Relaxed surfaces of Ni3Si3GeGa2 (P3m1)

Miller indices refer to the conventional cell with roughly a = 3.9 Å, c = 9.6 Å. A slab's termination, or an adsorbate's site, needn't be the most stable one. Unless it was free, the lattice is the bulk crystal's, which may come from another functional.

A (0001) slab (4 Ga, 2 Ge, 6 Ni and 6 Si atoms), relaxed in r2SCAN with the first 8 atoms held:
18
Lattice="3.8832 0 0 -1.9416 3.3629 0 0 0 31.413" pbc="T T F"
Ga 0 0 11.764
Si 0 2.242 13.333
Ni 0 0 14.172
Si 1.942 1.121 14.877
Ge 0 0 16.536
Ni 1.942 1.121 17.277
Si 0 2.242 18.179
Ga 1.942 1.121 19.699
Ge 0 0 7.025
Ni 1.942 1.121 7.773
Si 0 2.242 8.588
Ga 1.942 1.121 10.144
Ni 0 2.242 10.976
Ni 0 2.242 20.514
Ga 0 0 21.348
Si 0 2.242 22.921
Ni 0 0 23.729
Si 1.942 1.121 24.337

A (10-11) slab (8 Ga, 4 Ge, 12 Ni and 12 Si atoms), relaxed in r2SCAN with the first 18 atoms held:
36
Lattice="3.8832 0 0 1.9416 10.121 0 0 0 25.104" pbc="T T F"
Si 3.883 2.297 10.202
Ga 1.942 5.622 10.185
Si 3.883 8.931 10.162
Ni 1.942 1.074 10.959
Ni 3.883 4.506 10.98
Ni 1.942 7.894 10.985
Ge 3.883 0.002 11.77
Ga 1.942 3.358 11.764
Si 3.883 6.73 11.763
Si 1.942 7.814 13.334
Si 1.942 1.179 13.373
Ga 3.883 4.505 13.356
Ni 1.942 10.078 14.131
Ni 1.942 3.389 14.152
Ni 3.883 6.776 14.157
Ga 3.883 2.241 14.936
Si 1.942 5.613 14.935
Ge 3.883 9.006 14.942
Ga 3.883 6.791 6.976
Si 1.944 10.049 7.139
Si 1.943 3.404 7.153
Ni 3.884 2.213 7.817
Ni 1.941 5.656 7.754
Ni 3.884 9.015 7.885
Ga 3.884 4.5 8.542
Ge 1.941 1.142 8.586
Si 1.942 7.88 8.577
Si 3.884 6.714 16.528
Ga 1.942 3.363 16.581
Si 1.941 10.117 16.599
Ni 1.942 5.661 17.239
Ni 3.883 8.942 17.268
Ni 3.884 2.228 17.368
Si 3.883 4.506 17.901
Ga 1.942 1.077 18.119
Ge 1.94 7.886 18.13

A (10-12) slab (8 Ga, 4 Ge, 12 Ni and 12 Si atoms), relaxed in r2SCAN with the first 14 atoms held:
36
Lattice="3.8832 0 0 0 11.6774 0 0 0 24.9348" pbc="T T F"
Ga 1.942 3.904 10.626
Ge 0 9.743 10.626
Ni 0 2.614 11.088
Ga 1.942 1.296 11.531
Si 0 7.095 11.503
Ni 1.942 5.873 12.013
Si 0 4.542 12.447
Si 1.942 10.44 12.488
Ni 0 9.057 12.885
Ga 0 1.967 13.375
Ge 1.942 7.806 13.375
Ni 1.942 0.677 13.838
Si 1.942 5.158 14.252
Ga 0 11.037 14.28
Si 1.942 2.451 7.203
Ni 0 1.129 7.552
Ge 1.942 11.427 7.784
Ga 0 5.865 7.886
Ni 1.942 4.54 8.286
Ga 0 3.209 8.724
Si 1.942 9.037 8.805
Ni 0 7.812 9.295
Si 1.942 6.5 9.665
Si 0 0.635 9.75
Ni 1.942 10.997 10.218
Ni 0 3.969 14.658
Si 1.942 2.672 15.13
Si 0 8.428 15.281
Ni 1.942 7.05 15.621
Ga 1.942 0.027 16.182
Ge 0 5.822 16.308
Ni 0 10.386 16.629
Si 0 3.279 16.902
Ga 1.942 9.053 17.007
Ni 1.942 2.122 17.313
Si 0 0.819 17.715

A (11-20) slab (12 Ga, 6 Ge, 18 Ni and 18 Si atoms), relaxed in r2SCAN:
54
Lattice="6.7258 0 0 0 9.5459 0 0 0 23.6879" pbc="T T F"
Ge 0.152 2.52 6.863
Ga 4.48 5.46 6.923
Ni 2.244 6.361 6.934
Ga 0.012 7.237 6.935
Ni 4.511 3.047 7.041
Si 2.256 3.962 7.023
Ni 6.693 0.092 7.113
Si 4.358 0.62 7.058
Si 2.258 8.789 7.065
Ni 5.602 6.349 8.834
Si 1.112 0.75 8.931
Ge 3.369 2.342 8.911
Si 5.668 3.965 8.858
Ga 1.141 5.52 8.883
Ga 3.34 7.15 8.893
Si 5.541 8.742 8.906
Ni 1.156 3.116 9.034
Ni 3.311 9.536 9.104
Ni 4.517 3.114 10.826
Ga 4.489 5.516 10.817
Ga 6.721 7.144 10.82
Ni 6.683 9.543 10.832
Si 4.472 0.718 10.938
Ge 0.014 2.36 10.924
Si 2.273 4.01 10.903
Ni 2.241 6.348 10.911
Si 2.183 8.707 10.927
Si 1.109 0.718 12.75
Ge 3.377 2.36 12.764
Si 5.636 4.01 12.785
Ni 5.604 6.348 12.777
Si 5.546 8.707 12.761
Ni 1.155 3.114 12.862
Ga 1.126 5.516 12.871
Ga 3.358 7.144 12.868
Ni 3.32 9.543 12.856
Ni 6.674 9.536 14.584
Ni 4.519 3.116 14.654
Si 4.475 0.75 14.757
Ge 0.006 2.342 14.776
Si 2.305 3.965 14.83
Ga 4.504 5.52 14.805
Ga 6.703 7.15 14.795
Si 2.178 8.742 14.782
Ni 2.239 6.349 14.854
Ni 3.33 0.092 16.575
Si 0.995 0.62 16.63
Ni 1.148 3.047 16.647
Si 5.621 8.789 16.623
Si 5.619 3.962 16.665
Ge 3.515 2.52 16.825
Ga 1.117 5.46 16.765
Ni 5.607 6.361 16.754
Ga 3.375 7.237 16.753
